Relaxed point defects in Hg2CdS3 (Cmc21)

Each is one defect in a periodic cell, named by the atoms that it adds and removes. Nearby atoms may have rearranged, and its site needn't be the most stable one. Unless it was free, the lattice is the bulk crystal's, which may come from another functional.

One S vacancy (Cd8Hg16S23, charge +2), relaxed in r2SCAN+rVV10:
47
Lattice="0 -7.2036 6.7892 0 -7.2036 -6.7892 12.4744 0 0" pbc="T T T"
Hg 2.065 -8.982 -3.567
Hg 4.664 -4.525 -3.575
Cd 11.987 -4.516 -3.587
Cd 6.274 -8.41 -3.47
Hg 10.301 -8.4 -3.528
Hg 8.339 -4.881 -3.347
S 4.22 -9.584 -2.551
S 8.299 -9.574 -2.525
S 12.395 -9.584 -2.545
S 6.23 -6.074 -2.493
S 10.432 -6.068 -2.49
Hg 8.323 -2.422 -0.071
Hg 2.061 -13.195 0.006
Cd 6.272 -13.215 -0.013
Hg 10.325 -13.232 -0.041
Hg 4.265 -9.583 -0.005
Hg 8.325 -9.646 0.01
Cd 12.467 -9.602 -0.026
Cd 6.248 -6.026 0.046
Cd 0.014 -2.412 -0.008
Hg 4.214 -2.37 -0.016
Hg 10.341 -6.08 0.078
Hg 2.064 -5.981 0.586
S 4.179 -12.01 0.802
S 12.45 -11.998 0.801
S 2.097 -8.449 0.772
S 8.3 -4.792 0.827
S 2.086 -1.204 0.808
S 6.275 -1.185 0.821
S 10.412 -1.218 0.773
S 8.303 -12.021 0.892
S 10.418 -8.457 0.865
S 6.278 -8.392 0.887
S 4.204 -4.769 0.855
S 12.415 -4.771 0.892
Hg 2.041 -8.371 3.326
Cd 6.251 -8.371 3.417
Hg 10.329 -8.352 3.409
Hg 8.312 -4.724 3.354
Hg 4.248 -4.827 3.452
Cd 12.432 -4.801 3.464
S 4.135 -9.552 4.231
S 8.29 -9.648 4.194
S 2.079 -5.979 4.243
S 10.363 -5.981 4.226
S 0.003 -9.561 4.26
S 6.299 -6.01 4.259

One S vacancy (Cd8Hg16S23, charge -2), loosely relaxed in r2SCAN+rVV10:
47
Lattice="0 -7.2036 6.7892 0 -7.2036 -6.7892 12.4744 0 0" pbc="T T T"
Hg 2.654 -7.646 -3.463
Cd 6.334 -8.412 -3.389
Hg 3.862 -5.251 -3.385
Hg 8.313 -4.779 -3.384
Hg 10.634 -8.493 -3.24
Cd 0.134 -4.895 -3.114
S 4.239 -9.629 -2.626
S 8.407 -9.646 -2.566
S 0.346 -9.448 -2.48
S 6.305 -6.044 -2.507
S 10.383 -6.018 -2.502
Hg 1.48 -6.111 -1.005
Cd 6.193 -13.218 -0.058
Hg 4.005 -9.558 -0.08
Hg 4.069 -2.565 -0.054
Hg 2.158 -13.232 -0.049
Hg 8.276 -9.564 -0.004
Cd 6.151 -5.992 0.034
Cd 0.096 -9.616 0.06
Hg 10.416 -5.93 0.091
Hg 8.286 -2.374 0.064
Cd 12.444 -2.414 0.072
Hg 10.494 -13.154 0.179
S 3.932 -4.975 0.659
S 8.278 -12.012 0.83
S 4.193 -11.928 0.783
S 2.066 -8.184 0.775
S 2.062 -1.21 0.84
S 6.146 -1.2 0.834
S 6.196 -8.408 0.866
S 10.429 -8.423 0.856
S 8.235 -4.809 0.896
S 10.387 -1.184 0.941
S 12.427 -4.739 1.007
S 0.116 -11.979 1.077
Hg 4.046 -4.765 3.16
Hg 2.186 -8.414 3.311
Cd 6.164 -8.542 3.408
Hg 10.487 -8.359 3.416
Hg 8.274 -4.919 3.482
Cd 12.466 -4.621 3.501
S 4.12 -9.884 4.14
S 6.121 -6.098 4.184
S 2.032 -6.008 4.212
S 0.064 -9.621 4.299
S 8.339 -9.565 4.267
S 10.454 -5.966 4.363

One S vacancy (Cd8Hg16S23, charge -1, atomic moments summing to 0.7 μB), relaxed in r2SCAN+rVV10:
47
Lattice="0 -7.2036 6.7892 0 -7.2036 -6.7892 12.4744 0 0" pbc="T T T"
Cd 6.265 -8.411 -3.376
Hg 8.27 -4.822 -3.383
Hg 10.488 -8.496 -3.321
Hg 3.72 -5.183 -3.279
Cd 0.001 -4.793 -3.312
Hg 2.208 -7.6 -3.188
S 0.246 -9.458 -2.568
S 4.098 -9.496 -2.616
S 8.335 -9.643 -2.543
S 6.181 -6.016 -2.535
S 10.424 -6.023 -2.522
Hg 1.891 -6.035 -0.766
Hg 2.167 -13.29 -0.079
Hg 4.117 -9.671 -0.068
Cd 6.196 -13.219 -0.012
Hg 10.473 -13.202 0.029
Cd 0.09 -9.623 -0.015
Hg 8.299 -9.598 0.045
Cd 6.163 -6.01 0.019
Hg 4.116 -2.456 0.022
Hg 8.322 -2.438 0.013
Hg 10.426 -5.989 0.081
Cd 0.064 -2.376 0.098
S 3.988 -4.905 0.716
S 8.308 -12.047 0.831
S 2.102 -8.294 0.756
S 0.08 -4.803 0.813
S 6.222 -1.208 0.85
S 0.092 -11.999 0.942
S 4.163 -12.007 0.908
S 6.207 -8.411 0.881
S 10.455 -8.445 0.853
S 8.271 -4.847 0.876
S 10.415 -1.213 0.874
S 2.095 -1.163 1.04
Hg 2.21 -8.402 3.272
Hg 4.075 -4.67 3.255
Cd 6.153 -8.502 3.428
Hg 10.498 -8.41 3.428
Cd 0.075 -4.659 3.351
Hg 8.272 -4.91 3.469
S 4.11 -9.833 4.224
S 8.331 -9.584 4.231
S 6.115 -6.056 4.22
S 2.065 -6.004 4.2
S 10.5 -5.953 4.237
S 0.116 -9.629 4.32

One Hg vacancy (Cd8Hg15S24, charge -2), relaxed in r2SCAN+rVV10:
47
Lattice="0 -7.2036 6.7892 0 -7.2036 -6.7892 12.4744 0 0" pbc="T T T"
Hg 2.08 -8.428 -3.57
Hg 4.126 -4.76 -3.586
Cd 0.035 -4.787 -3.495
Cd 6.225 -8.396 -3.41
Hg 10.451 -8.418 -3.431
Hg 8.295 -4.814 -3.415
S 8.314 -9.584 -2.555
S 2.078 -6.011 -2.563
S 10.427 -5.989 -2.572
S 0.022 -9.625 -2.508
S 4.167 -9.584 -2.544
S 6.211 -6.005 -2.543
Cd 6.153 -13.188 0.02
Hg 4.166 -9.809 0.041
Hg 8.3 -9.613 0.022
Hg 2.1 -6.037 -0.042
Cd 6.235 -6.002 -0.003
Hg 10.447 -6.005 -0.011
Cd 0.105 -2.366 0.038
Hg 3.952 -2.355 0.043
Hg 8.298 -2.368 -0.004
Hg 10.58 -13.097 0.07
Cd 0.03 -9.716 0.058
S 3.979 -12.18 0.734
S 2.039 -0.941 0.747
S 0.227 -12.086 0.805
S 8.307 -12.05 0.809
S 2.095 -8.428 0.848
S 10.43 -8.42 0.847
S 8.323 -4.807 0.829
S 6.204 -1.203 0.839
S 10.419 -1.195 0.805
S 6.213 -8.391 0.864
S 0.031 -4.777 0.893
S 4.183 -4.79 0.859
Cd 6.211 -8.389 3.422
Hg 10.475 -8.394 3.431
Hg 2.106 -8.206 3.407
Hg 3.956 -4.833 3.431
Hg 8.293 -4.818 3.406
Cd 0.106 -4.848 3.456
S 4.158 -9.621 4.245
S 8.316 -9.592 4.213
S 6.199 -5.992 4.245
S 0.054 -9.637 4.266
S 10.412 -5.979 4.251
S 2.054 -5.996 4.539

One Hg vacancy (Cd8Hg15S24, charge -1, atomic moments summing to 0.7 μB), relaxed in r2SCAN+rVV10:
47
Lattice="0 -7.2036 6.7892 0 -7.2036 -6.7892 12.4744 0 0" pbc="T T T"
Hg 2.079 -8.398 -3.551
Hg 4.137 -4.75 -3.588
Cd 0.03 -4.793 -3.5
Cd 6.229 -8.398 -3.41
Hg 10.44 -8.417 -3.424
Hg 8.295 -4.82 -3.411
S 4.159 -9.588 -2.553
S 8.315 -9.584 -2.551
S 2.086 -5.999 -2.558
S 10.43 -5.989 -2.566
S 0.03 -9.622 -2.524
S 6.206 -6.005 -2.544
Cd 6.157 -13.18 0.019
Hg 4.167 -9.792 0.027
Cd 0.027 -9.709 0.04
Hg 8.303 -9.608 0.027
Hg 2.099 -6.038 -0.037
Cd 6.238 -5.999 -0.004
Hg 10.444 -6.008 -0.004
Cd 0.072 -2.371 0.023
Hg 3.988 -2.364 0.036
Hg 8.294 -2.378 -0.007
Hg 10.576 -13.098 0.082
S 3.981 -12.167 0.735
S 0.234 -12.085 0.797
S 8.311 -12.047 0.812
S 2.097 -8.433 0.848
S 8.325 -4.809 0.834
S 6.206 -1.2 0.836
S 10.411 -1.194 0.808
S 2.042 -0.99 0.756
S 6.21 -8.393 0.86
S 10.437 -8.423 0.852
S 0.038 -4.779 0.888
S 4.175 -4.794 0.864
Cd 6.217 -8.39 3.42
Hg 10.465 -8.385 3.44
Hg 2.097 -8.207 3.403
Hg 3.957 -4.84 3.441
Hg 8.291 -4.816 3.412
Cd 0.101 -4.852 3.455
S 4.152 -9.613 4.242
S 8.318 -9.596 4.212
S 6.196 -5.991 4.242
S 0.056 -9.636 4.253
S 10.412 -5.975 4.257
S 2.053 -6.002 4.541

One Cd vacancy (Cd7Hg16S24, charge -2), relaxed in r2SCAN+rVV10:
47
Lattice="0 -7.2036 6.7892 0 -7.2036 -6.7892 12.4744 0 0" pbc="T T T"
Cd 6.242 -8.395 -3.375
Hg 2.053 -8.244 -3.353
Hg 10.428 -8.231 -3.35
Hg 4.021 -4.875 -3.356
Hg 8.443 -4.897 -3.357
S 1.838 -5.86 -2.658
S 10.639 -5.85 -2.65
S 4.15 -9.589 -2.556
S 8.335 -9.584 -2.556
S 6.234 -5.991 -2.56
S 0.002 -9.625 -2.529
Hg 2.023 -6.031 -0.178
Hg 10.419 -6.038 -0.17
Cd 0 -2.413 -0.072
Hg 8.341 -2.392 -0.052
Cd 6.234 -13.224 0.004
Hg 1.896 -13.131 0.026
Hg 10.569 -13.138 0.031
Cd 12.473 -9.715 0.026
Hg 4.107 -9.637 0.027
Hg 8.36 -9.634 0.026
Cd 6.237 -6.002 -0.014
Hg 4.119 -2.408 -0.044
S 4.155 -12.048 0.835
S 8.311 -12.049 0.836
S 6.235 -8.397 0.831
S 4.143 -4.83 0.815
S 8.321 -4.819 0.819
S 2.057 -1.197 0.841
S 10.413 -1.201 0.844
S 2.045 -8.39 0.862
S 10.427 -8.391 0.865
S 12.466 -4.795 0.866
S 6.233 -1.211 0.863
S 12.471 -11.971 1.127
Cd 6.241 -8.408 3.377
Cd 0.002 -4.801 3.386
Hg 4.13 -4.793 3.372
Hg 8.335 -4.793 3.376
Hg 1.895 -8.494 3.462
Hg 10.569 -8.484 3.469
S 12.469 -9.893 4.218
S 4.164 -9.6 4.192
S 8.311 -9.608 4.188
S 2.068 -6.031 4.241
S 6.236 -6.015 4.242
S 10.405 -6.024 4.243

One Cd vacancy (Cd7Hg16S24, charge -1, atomic moments summing to 0.7 μB), relaxed in r2SCAN+rVV10:
47
Lattice="0 -7.2036 6.7892 0 -7.2036 -6.7892 12.4744 0 0" pbc="T T T"
Cd 6.24 -8.402 -3.378
Hg 2.055 -8.264 -3.364
Hg 10.412 -8.246 -3.365
Hg 4.024 -4.88 -3.346
Hg 8.444 -4.899 -3.346
S 1.841 -5.871 -2.655
S 10.643 -5.86 -2.65
S 4.143 -9.587 -2.552
S 8.338 -9.585 -2.551
S 6.236 -5.992 -2.565
S 12.472 -9.614 -2.535
Hg 2.029 -6.038 -0.174
Hg 10.412 -6.043 -0.172
Cd 0 -2.433 -0.06
Cd 6.234 -13.222 0.001
Hg 1.903 -13.131 0.038
Hg 10.561 -13.134 0.041
Cd 12.473 -9.709 0.02
Hg 4.113 -9.644 0.034
Hg 8.352 -9.641 0.036
Cd 6.238 -5.993 -0.016
Hg 4.126 -2.407 -0.041
Hg 8.333 -2.393 -0.045
S 4.154 -12.051 0.841
S 8.314 -12.052 0.84
S 6.235 -8.394 0.821
S 4.138 -4.827 0.816
S 8.33 -4.818 0.822
S 2.054 -1.197 0.836
S 10.417 -1.2 0.836
S 2.046 -8.395 0.859
S 10.427 -8.395 0.861
S 12.468 -4.81 0.865
S 6.233 -1.211 0.859
S 12.472 -11.964 1.123
Cd 6.24 -8.405 3.365
Cd 0.001 -4.798 3.386
Hg 4.134 -4.791 3.371
Hg 8.331 -4.792 3.377
Hg 1.931 -8.476 3.457
Hg 10.532 -8.47 3.46
S 12.471 -9.843 4.215
S 4.167 -9.603 4.191
S 8.308 -9.61 4.19
S 2.065 -6.024 4.247
S 6.235 -6.013 4.238
S 10.409 -6.021 4.247

One interstitial S atom (Cd8Hg16S25, charge -2), relaxed in r2SCAN+rVV10:
49
Lattice="0 -7.2036 6.7892 0 -7.2036 -6.7892 12.4744 0 0" pbc="T T T"
S 10.187 -8.138 -5.905
S 1.943 -8.249 -5.589
Cd 6.384 -8.31 -3.63
Hg 8.284 -4.849 -3.462
Hg 10.588 -8.496 -3.389
Cd 12.275 -4.733 -3.168
Hg 3.998 -4.805 -3.134
Hg 2.139 -8.653 -2.968
S 4.525 -9.807 -2.887
S 8.323 -9.56 -2.62
S 1.903 -5.967 -2.553
S 12.339 -9.925 -2.502
S 10.284 -6.099 -2.494
S 6.188 -6.033 -2.548
S 0.001 -2.42 -2.281
Hg 4.474 -10.1 -0.351
S 2.402 -8.709 -0.387
Cd 6.297 -13.34 -0.119
Hg 10.484 -12.922 -0.112
Hg 8.099 -9.55 -0.09
Hg 8.44 -2.486 -0.11
Cd 6.155 -6.037 -0.01
Cd 0.024 -9.432 0.086
Hg 1.903 -6.11 0.061
Hg 10.474 -5.983 0.119
Cd 12.318 -2.065 0.192
Hg 2.081 -12.963 0.345
Hg 3.861 -2.333 0.3
S 6.214 -1.312 0.658
S 8.239 -11.971 0.769
S 10.208 -8.427 0.759
S 4.037 -4.843 0.758
S 8.223 -4.829 0.801
S 12.319 -4.479 0.84
S 6.072 -8.394 0.88
S 4.381 -12.141 1.056
S 12.405 -11.815 1.066
S 0.655 -7.431 1.971
Hg 2.332 -8.491 3.26
Hg 10.622 -8.485 3.31
Cd 0.066 -5.136 3.325
Hg 3.994 -5.034 3.319
Cd 6.29 -8.476 3.4
Hg 8.283 -4.739 3.365
S 8.375 -9.648 4.142
S 6.24 -6.076 4.158
S 10.296 -6.056 4.205
S 4.171 -9.552 4.374
S 2.119 -5.942 4.628

One interstitial S atom (Cd8Hg16S25, charge -1, atomic moments summing to 0.7 μB), loosely relaxed in r2SCAN+rVV10:
49
Lattice="0 -7.2036 6.7892 0 -7.2036 -6.7892 12.4744 0 0" pbc="T T T"
S 1.975 -8.307 -5.684
Cd 6.305 -8.357 -3.492
Hg 10.443 -8.46 -3.406
Hg 8.288 -4.808 -3.441
Hg 4.099 -4.811 -3.261
Cd 12.334 -4.719 -3.253
Hg 2.043 -8.538 -3.069
S 4.348 -9.721 -2.73
S 12.328 -9.849 -2.595
S 8.284 -9.606 -2.576
S 1.968 -5.93 -2.61
S 10.325 -6.062 -2.538
S 6.229 -6.029 -2.527
S 2.246 -8.569 -0.348
Hg 10.41 -13.076 -0.084
Hg 4.365 -9.872 -0.139
Hg 8.338 -2.453 -0.113
Cd 6.26 -13.294 -0.041
Hg 8.16 -9.592 -0.047
Cd 12.393 -9.582 -0.006
Cd 6.185 -6.023 -0.003
Hg 10.383 -6.007 0.022
Hg 1.956 -5.906 -0.012
Hg 2.034 -13.074 0.237
Cd 12.359 -2.191 0.171
Hg 3.97 -2.351 0.273
S 8.251 -11.997 0.808
S 10.237 -8.433 0.782
S 4.105 -4.838 0.839
S 8.242 -4.812 0.823
S 12.335 -4.601 0.82
S 6.231 -1.255 0.783
S 6.146 -8.376 0.908
S 10.233 -1.051 0.856
S 4.277 -12.088 0.974
S 12.384 -11.902 0.994
S 0.841 -7.601 1.862
Hg 10.618 -8.449 3.31
Cd 0.073 -5.069 3.311
Hg 2.379 -8.563 3.415
Cd 6.301 -8.433 3.428
Hg 4.053 -4.963 3.395
Hg 8.292 -4.785 3.368
S 8.386 -9.612 4.159
S 6.24 -6.05 4.229
S 10.355 -6.044 4.192
S 4.273 -9.625 4.428
S 0.013 -9.623 4.476
S 2.093 -5.996 4.532

One interstitial Hg atom (Cd8Hg17S24, charge +2), loosely relaxed in r2SCAN+rVV10:
49
Lattice="0 -7.2036 6.7892 0 -7.2036 -6.7892 12.4744 0 0" pbc="T T T"
Hg 11.435 -6.585 -5.833
Hg 2.164 -8.369 -3.388
Cd 6.3 -8.407 -3.386
Hg 4.214 -4.741 -3.372
Hg 10.409 -8.687 -3.226
Cd 0.204 -4.741 -3.151
Hg 8.536 -4.978 -3.079
S 4.231 -9.624 -2.598
S 10.638 -6.158 -2.55
S 6.306 -6.019 -2.617
S 0.124 -9.668 -2.503
S 8.264 -9.721 -2.498
S 2.233 -6.034 -2.459
Hg 9.469 -12.656 -0.958
Hg 7.961 -2.353 -0.271
Hg 4.091 -9.587 -0.1
Cd 6.284 -5.994 -0.099
Hg 2.382 -13.289 -0.04
Cd 12.424 -9.586 -0.005
Cd 6.235 -13.178 0.056
Hg 8.138 -9.512 0.072
Hg 2.241 -6.079 0.08
Hg 10.57 -6.084 0.05
Hg 4.067 -2.462 0.063
Cd 12.47 -2.534 0.082
S 8.4 -4.745 0.564
S 10.347 -8.475 0.826
S 4.249 -11.928 0.886
S 2.036 -8.47 0.872
S 6.119 -8.315 0.852
S 0.131 -4.883 0.894
S 4.279 -4.822 0.89
S 10.308 -1.447 0.926
S 2.016 -1.213 0.875
S 6.164 -1.152 0.879
S 8.306 -11.965 0.958
S 0.345 -11.898 1.049
Hg 8.007 -4.713 2.977
Hg 10.521 -8.584 3.374
Hg 2.207 -8.458 3.376
Cd 6.244 -8.388 3.359
Cd 0.149 -4.813 3.424
Hg 4.209 -4.835 3.434
S 10.395 -6.008 3.755
S 8.337 -9.661 4.065
S 4.251 -9.595 4.317
S 2.148 -6.064 4.258
S 6.32 -6.041 4.296
S 0.095 -9.562 4.361

One interstitial Cd atom (Cd9Hg16S24, charge +2), relaxed in r2SCAN+rVV10:
49
Lattice="0 -7.2036 6.7892 0 -7.2036 -6.7892 12.4744 0 0" pbc="T T T"
Cd 10.414 -5.843 -5.181
Hg 2.214 -8.356 -3.378
Cd 6.274 -8.368 -3.396
Hg 4.117 -4.723 -3.416
Hg 7.88 -4.517 -3.284
Cd 0.202 -4.678 -3.115
Hg 10.55 -8.256 -2.751
S 8.371 -9.533 -2.596
S 10.367 -5.781 -2.566
S 0.117 -9.625 -2.546
S 4.245 -9.557 -2.476
S 6.148 -6.033 -2.47
S 2.163 -6.017 -2.438
Hg 8.104 -9.681 -0.074
Cd 6.227 -13.221 0.05
Cd 0.094 -9.684 -0.013
Cd 6.218 -6.036 0.048
Hg 4.087 -2.451 0.007
Hg 8.057 -2.487 -0.032
Hg 2.078 -13.231 0.055
Hg 4.126 -9.62 0.059
Hg 2.265 -6.064 0.089
Cd 12.455 -2.363 0.147
Hg 10.484 -5.949 0.224
S 10.374 -8.472 0.52
S 0.117 -4.772 0.795
S 8.309 -4.815 0.791
S 4.171 -12.012 0.864
S 8.25 -11.987 0.938
S 2.057 -8.422 0.927
S 6.208 -8.388 0.918
S 2.066 -1.201 0.893
S 6.168 -1.176 0.882
S 10.307 -1.165 0.906
S 4.235 -4.774 0.964
S 0.112 -11.947 1.077
Hg 10.644 -8.775 2.928
Cd 0.089 -4.765 3.337
Hg 2.212 -8.333 3.449
Cd 6.296 -8.317 3.431
Hg 8.137 -4.678 3.352
Hg 4.136 -4.736 3.507
S 10.375 -6.024 3.626
S 8.446 -9.427 4.237
S 4.257 -9.569 4.279
S 2.063 -5.956 4.315
S 6.24 -5.965 4.319
S 0.059 -9.473 4.373
Hg 10.337 -7.09 5.692

S in place of one Hg atom (Cd8Hg15S25, charge +2), loosely relaxed in r2SCAN+rVV10:
48
Lattice="0 -7.2036 6.7892 0 -7.2036 -6.7892 12.4744 0 0" pbc="T T T"
S 1.806 -7.895 -6.117
Hg 4.474 -4.659 -3.486
Cd 6.236 -8.373 -3.353
Cd 0.093 -4.901 -3.396
Hg 8.355 -4.797 -3.365
Hg 10.332 -8.359 -3.338
Hg 2.037 -8.311 -2.976
S 4.157 -9.592 -2.572
S 8.29 -9.614 -2.553
S 12.456 -9.631 -2.564
S 10.472 -5.981 -2.553
S 2.243 -5.887 -2.607
S 6.308 -6.02 -2.451
Hg 10.089 -13.426 -0.185
Cd 12.295 -2.431 -0.176
Hg 2.03 -6.018 -0.081
Hg 4.567 -2.638 -0.065
Cd 6.267 -13.151 0.019
Cd 0.106 -9.66 -0.023
Hg 4.229 -9.621 0.009
Hg 8.321 -9.58 -0.018
Hg 10.458 -6.058 0.017
Hg 8.286 -2.455 -0.002
S 1.806 -13.234 0.06
Cd 6.207 -6.015 0.082
S 0.036 -12.23 0.713
S 10.497 -8.485 0.786
S 8.34 -4.854 0.806
S 0.045 -4.721 0.831
S 4.216 -11.984 0.85
S 8.352 -11.979 0.874
S 2.109 -8.4 0.853
S 6.269 -8.395 0.889
S 4.098 -4.842 0.946
S 10.375 -1.249 0.885
S 6.272 -1.13 0.901
Hg 10.315 -8.385 3.31
Hg 8.248 -4.771 3.327
Hg 2.011 -8.417 3.401
Cd 6.234 -8.378 3.412
Cd 12.47 -4.796 3.352
Hg 4.149 -4.823 3.525
S 12.424 -9.686 4.117
S 10.389 -5.988 4.147
S 8.295 -9.594 4.248
S 4.145 -9.542 4.288
S 1.989 -6.04 4.3
S 6.245 -6.01 4.282

S in place of one Hg atom (Cd8Hg15S25, charge +1, atomic moments summing to 0.7 μB), relaxed in r2SCAN+rVV10:
48
Lattice="0 -7.2036 6.7892 0 -7.2036 -6.7892 12.4744 0 0" pbc="T T T"
S 1.664 -8.016 -5.816
Hg 4.406 -4.674 -3.608
Cd 6.247 -8.364 -3.391
Hg 10.401 -8.389 -3.358
Hg 8.359 -4.808 -3.374
Cd 0.076 -4.831 -3.227
Hg 2.023 -8.28 -3.072
S 4.164 -9.551 -2.617
S 8.303 -9.595 -2.571
S 12.47 -9.667 -2.527
S 6.279 -5.998 -2.512
S 10.448 -6.007 -2.521
S 2.243 -5.86 -2.547
Hg 10.118 -13.396 -0.193
Hg 4.56 -2.623 -0.175
Hg 4.27 -9.672 -0.052
Cd 12.33 -2.404 -0.109
Cd 6.277 -13.146 -0.027
Cd 0.091 -9.723 0.003
Hg 8.32 -9.574 -0.035
Hg 2.047 -6.068 -0.014
Hg 10.441 -6.085 0.039
Cd 6.211 -6.008 0.018
Hg 8.266 -2.466 -0.02
S 1.571 -13.326 0.339
S 4.19 -12.03 0.734
S 2.121 -8.472 0.81
S 10.496 -8.509 0.817
S 8.331 -4.858 0.804
S 0.027 -4.741 0.814
S 12.349 -12.234 0.947
S 8.346 -11.974 0.861
S 6.27 -8.377 0.853
S 4.134 -4.811 0.878
S 10.328 -1.248 0.871
S 6.252 -1.13 0.86
Cd 0.113 -4.83 3.343
Hg 8.316 -4.769 3.339
Cd 6.232 -8.368 3.38
Hg 10.355 -8.401 3.356
Hg 2.023 -8.254 3.353
Hg 4.19 -4.786 3.462
S 10.453 -5.978 4.14
S 0.009 -9.601 4.184
S 8.291 -9.594 4.226
S 4.137 -9.548 4.196
S 6.291 -5.998 4.238
S 2.128 -5.965 4.256

S in place of one Cd atom (Cd7Hg16S25, charge +2), relaxed in r2SCAN+rVV10:
48
Lattice="0 -7.2036 6.7892 0 -7.2036 -6.7892 12.4744 0 0" pbc="T T T"
Hg 1.956 -8.776 -3.592
Hg 4.428 -4.623 -3.595
Hg 10.334 -8.338 -3.457
Cd 6.251 -8.393 -3.431
Hg 8.311 -4.853 -3.384
S 0.282 -4.662 -3.189
S 8.302 -9.593 -2.563
S 4.135 -9.526 -2.593
S 12.385 -9.611 -2.512
S 6.185 -6.034 -2.519
S 10.389 -6.007 -2.545
S 1.897 -5.631 -2.543
Hg 4.246 -9.607 -0.053
Hg 10.23 -6.12 -0.065
Cd 6.257 -13.241 -0.048
Hg 1.974 -13.142 0.001
Hg 8.307 -9.667 -0.032
Cd 0.043 -9.595 0.017
Cd 6.218 -6.041 0.015
Cd 0.052 -2.507 0.027
Hg 10.38 -13.224 0.117
Hg 4.232 -2.415 0.058
Hg 8.358 -2.444 0.054
Hg 1.987 -5.856 0.271
S 4.158 -12.03 0.744
S 2.115 -8.358 0.715
S 2.083 -1.189 0.747
S 12.456 -11.951 0.843
S 10.417 -8.476 0.843
S 10.477 -1.254 0.791
S 6.281 -1.186 0.842
S 8.278 -12.035 0.864
S 6.264 -8.414 0.875
S 4.168 -4.81 0.86
S 8.265 -4.834 0.876
S 12.307 -4.835 0.909
Hg 2.342 -8.276 3.204
Hg 10.039 -8.266 3.279
Cd 6.244 -8.389 3.409
Hg 8.34 -4.791 3.416
Cd 12.411 -4.806 3.444
Hg 4.164 -4.767 3.45
S 0.186 -9.909 4.178
S 2.033 -6.006 4.226
S 6.232 -6.006 4.223
S 8.256 -9.663 4.285
S 4.174 -9.592 4.273
S 10.407 -6.041 4.331

S in place of one Cd atom (Cd7Hg16S25, charge +1, atomic moments summing to 0.7 μB), relaxed in r2SCAN+rVV10:
48
Lattice="0 -7.2036 6.7892 0 -7.2036 -6.7892 12.4744 0 0" pbc="T T T"
Hg 1.98 -8.792 -3.562
Hg 4.314 -4.662 -3.564
Hg 10.284 -8.334 -3.464
Cd 6.242 -8.398 -3.427
Hg 8.28 -4.934 -3.408
S 0.458 -4.532 -3.045
S 10.398 -5.998 -2.654
S 8.277 -9.633 -2.576
S 12.376 -9.603 -2.528
S 4.146 -9.533 -2.547
S 6.149 -6.039 -2.523
S 2.066 -5.591 -2.426
Hg 10.229 -6.111 -0.199
Cd 6.22 -13.253 -0.037
Hg 1.907 -13.092 0.002
Cd 0.042 -9.67 0.01
Hg 8.321 -9.667 -0.04
Hg 4.221 -9.6 0.014
Cd 6.207 -6.02 0.009
Hg 8.335 -2.451 0.019
Hg 4.197 -2.422 0.001
Hg 10.349 -13.232 0.067
Cd 0.057 -2.478 0.108
Hg 1.982 -5.883 0.237
S 4.132 -12.033 0.749
S 2.085 -8.38 0.749
S 8.245 -12.038 0.837
S 10.429 -8.455 0.797
S 8.28 -4.849 0.849
S 10.437 -1.258 0.784
S 2.105 -1.153 0.79
S 6.265 -1.204 0.844
S 12.371 -11.994 0.869
S 6.279 -8.398 0.858
S 4.166 -4.797 0.883
S 12.296 -4.844 0.896
Hg 10.055 -8.292 3.235
Hg 2.28 -8.293 3.255
Cd 6.298 -8.395 3.389
Hg 8.341 -4.824 3.389
Cd 12.423 -4.804 3.427
Hg 4.185 -4.762 3.455
S 8.29 -9.7 4.25
S 4.227 -9.558 4.243
S 2.053 -5.979 4.229
S 6.243 -6.022 4.231
S 0.3 -9.768 4.306
S 10.409 -6.066 4.282

Hg in place of one S atom (Cd8Hg17S23, charge +2), relaxed in r2SCAN+rVV10:
48
Lattice="0 -7.2036 6.7892 0 -7.2036 -6.7892 12.4744 0 0" pbc="T T T"
Hg 2.052 -8.889 -3.576
Hg 4.604 -4.56 -3.575
Cd 6.28 -8.409 -3.453
Hg 10.313 -8.394 -3.487
Cd 12.145 -4.619 -3.52
Hg 8.324 -4.818 -3.392
S 4.203 -9.566 -2.557
S 8.3 -9.6 -2.542
S 12.41 -9.583 -2.531
S 6.244 -6.06 -2.5
Hg 2.125 -6.008 -2.543
S 10.399 -6.039 -2.516
Hg 2.047 -13.175 -0.028
Cd 6.264 -13.217 -0.027
Hg 10.334 -13.242 -0.03
Hg 4.254 -9.571 -0.009
Hg 8.326 -9.634 -0.008
Cd 12.465 -9.611 -0.003
Hg 10.335 -6.073 0.042
Cd 6.252 -6.023 0.041
Cd 0.009 -2.396 -0.019
Hg 4.224 -2.368 -0.014
Hg 8.327 -2.423 -0.041
Hg 2.047 -5.987 0.528
S 4.171 -12.006 0.782
S 12.451 -12.004 0.822
S 2.091 -8.452 0.797
S 4.193 -4.772 0.837
S 8.301 -4.798 0.837
S 2.088 -1.188 0.785
S 6.272 -1.179 0.831
S 10.416 -1.219 0.801
S 8.3 -12.018 0.863
S 6.276 -8.391 0.881
S 10.415 -8.446 0.856
S 12.408 -4.76 0.874
Hg 2.036 -8.352 3.36
Cd 6.241 -8.379 3.411
Hg 10.341 -8.376 3.396
Hg 4.222 -4.8 3.425
Hg 8.318 -4.778 3.372
Cd 12.425 -4.783 3.434
S 0.004 -9.582 4.249
S 4.129 -9.558 4.23
S 8.287 -9.621 4.218
S 2.069 -5.957 4.219
S 6.26 -6.01 4.244
S 10.387 -5.998 4.232
